Relaxed surfaces of Ni2Sb (P4/nmm)

Miller indices refer to the conventional cell with roughly a = 3.9 Å, c = 5.8 Å. A slab's termination, or an adsorbate's site, needn't be the most stable one. Unless it was free, the lattice is the bulk crystal's, which may come from another functional.

A (001) slab (8 Ni and 4 Sb atoms), relaxed in r2SCAN:
12
Lattice="3.7794 0 0 0 3.7794 0 0 0 23.839" pbc="T T F"
Sb 0 1.89 7.08
Ni 1.89 0 7.318
Ni 0 0 8.922
Ni 1.89 1.89 8.922
Ni 0 1.89 10.589
Sb 1.89 0 10.702
Sb 0 1.89 13.137
Ni 1.89 0 13.25
Ni 0 0 14.917
Ni 1.89 1.89 14.917
Ni 0 1.89 16.521
Sb 1.89 0 16.759

A (001) slab with H added as an adsorbate (1 H, 16 Ni and 8 Sb atoms), relaxed in r2SCAN with the first 16 atoms held:
25
Lattice="3.7794 3.7794 0 -3.7794 3.7794 0 0 0 23.839" pbc="T T F"
Sb 0 1.89 5.83
Sb 0 5.669 5.83
Ni -1.89 3.779 6.068
Ni 1.89 3.779 6.068
Ni 0 0 7.672
Ni -1.89 1.89 7.672
Ni 1.89 1.89 7.672
Ni 0 3.779 7.672
Ni 0 1.89 9.339
Ni 0 5.669 9.339
Sb -1.89 3.779 9.452
Sb 1.89 3.779 9.452
Sb 0 1.89 11.887
Sb 0 5.669 11.887
Ni -1.89 3.779 12
Ni 1.89 3.779 12
Ni 0 0.018 13.667
Ni -1.872 1.89 13.667
Ni 1.872 1.89 13.667
Ni 0 3.762 13.667
Ni 0 5.669 15.22
Ni 0 1.89 15.443
Sb -1.89 3.779 15.515
Sb 1.89 3.779 15.515
H -0.002 1.892 16.92

A (001) slab with CO added as an adsorbate (1 C, 16 Ni, 1 O and 8 Sb atoms), relaxed in r2SCAN with the first 16 atoms held:
26
Lattice="3.7794 3.7794 0 -3.7794 3.7794 0 0 0 23.839" pbc="T T F"
Sb 0 1.89 5.83
Sb 0 5.669 5.83
Ni -1.89 3.779 6.068
Ni 1.89 3.779 6.068
Ni 0 0 7.672
Ni -1.89 1.89 7.672
Ni 1.89 1.89 7.672
Ni 0 3.779 7.672
Ni 0 1.89 9.339
Ni 0 5.669 9.339
Sb -1.89 3.779 9.452
Sb 1.89 3.779 9.452
Sb 0 1.89 11.887
Sb 0 5.669 11.887
Ni -1.89 3.779 12
Ni 1.89 3.779 12
Ni 0 0.031 13.675
Ni -1.859 1.889 13.675
Ni 1.858 1.889 13.674
Ni 0 3.748 13.674
Ni -0.001 5.668 15.234
Sb -1.89 3.779 15.457
Sb 1.889 3.778 15.457
Ni -0.001 1.889 15.597
C -0.007 1.878 17.357
O -0.012 1.868 18.5

A (001) slab (16 Ni and 8 Sb atoms), relaxed in HSE06+D4 with the first 16 atoms held:
24
Lattice="3.7794 3.7794 0 -3.7794 3.7794 0 0 0 23.839" pbc="T T F"
Sb 0 1.89 5.83
Sb 0 5.669 5.83
Ni -1.89 3.779 6.068
Ni 1.89 3.779 6.068
Ni 0 0 7.672
Ni -1.89 1.89 7.672
Ni 1.89 1.89 7.672
Ni 0 3.779 7.672
Ni 0 1.89 9.339
Ni 0 5.669 9.339
Sb -1.89 3.779 9.452
Sb 1.89 3.779 9.452
Sb 0 1.89 11.887
Sb 0 5.669 11.887
Ni -1.89 3.779 12
Ni 1.89 3.779 12
Ni 0 0 13.621
Ni -1.89 1.89 13.621
Ni 1.89 1.89 13.621
Ni 0 3.779 13.621
Ni 0 1.89 15.339
Sb -1.89 3.779 15.329
Sb 1.89 3.779 15.329
Ni 0 5.669 15.339

A (001) slab with H added as an adsorbate (1 H, 16 Ni and 8 Sb atoms), relaxed in HSE06+D4 with the first 16 atoms held:
25
Lattice="3.7794 3.7794 0 -3.7794 3.7794 0 0 0 23.839" pbc="T T F"
Sb 0 1.89 5.83
Sb 0 5.669 5.83
Ni -1.89 3.779 6.068
Ni 1.89 3.779 6.068
Ni 0 0 7.672
Ni -1.89 1.89 7.672
Ni 1.89 1.89 7.672
Ni 0 3.779 7.672
Ni 0 1.89 9.339
Ni 0 5.669 9.339
Sb -1.89 3.779 9.452
Sb 1.89 3.779 9.452
Sb 0 1.89 11.887
Sb 0 5.669 11.887
Ni -1.89 3.779 12
Ni 1.89 3.779 12
Ni 0 0.009 13.625
Ni -1.881 1.89 13.625
Ni 1.881 1.89 13.625
Ni 0 3.77 13.625
Ni 0 5.669 15.271
Ni 0 1.89 15.448
Sb -1.889 3.779 15.366
Sb 1.89 3.779 15.366
H -0.005 1.894 16.899

A (001) slab with CO added as an adsorbate (1 C, 16 Ni, 1 O and 8 Sb atoms), relaxed in HSE06+D4 with the first 16 atoms held:
26
Lattice="3.7794 3.7794 0 -3.7794 3.7794 0 0 0 23.839" pbc="T T F"
Sb 0 1.89 5.83
Sb 0 5.669 5.83
Ni -1.89 3.779 6.068
Ni 1.89 3.779 6.068
Ni 0 0 7.672
Ni -1.89 1.89 7.672
Ni 1.89 1.89 7.672
Ni 0 3.779 7.672
Ni 0 1.89 9.339
Ni 0 5.669 9.339
Sb -1.89 3.779 9.452
Sb 1.89 3.779 9.452
Sb 0 1.89 11.887
Sb 0 5.669 11.887
Ni -1.89 3.779 12
Ni 1.89 3.779 12
Ni 0 0.024 13.629
Ni -1.865 1.89 13.629
Ni 1.865 1.89 13.629
Ni 0 3.755 13.629
Sb -1.89 3.779 15.318
Sb 1.889 3.779 15.318
Ni 0 5.669 15.278
Ni 0 1.889 15.582
C -0.002 1.886 17.341
O -0.004 1.881 18.477
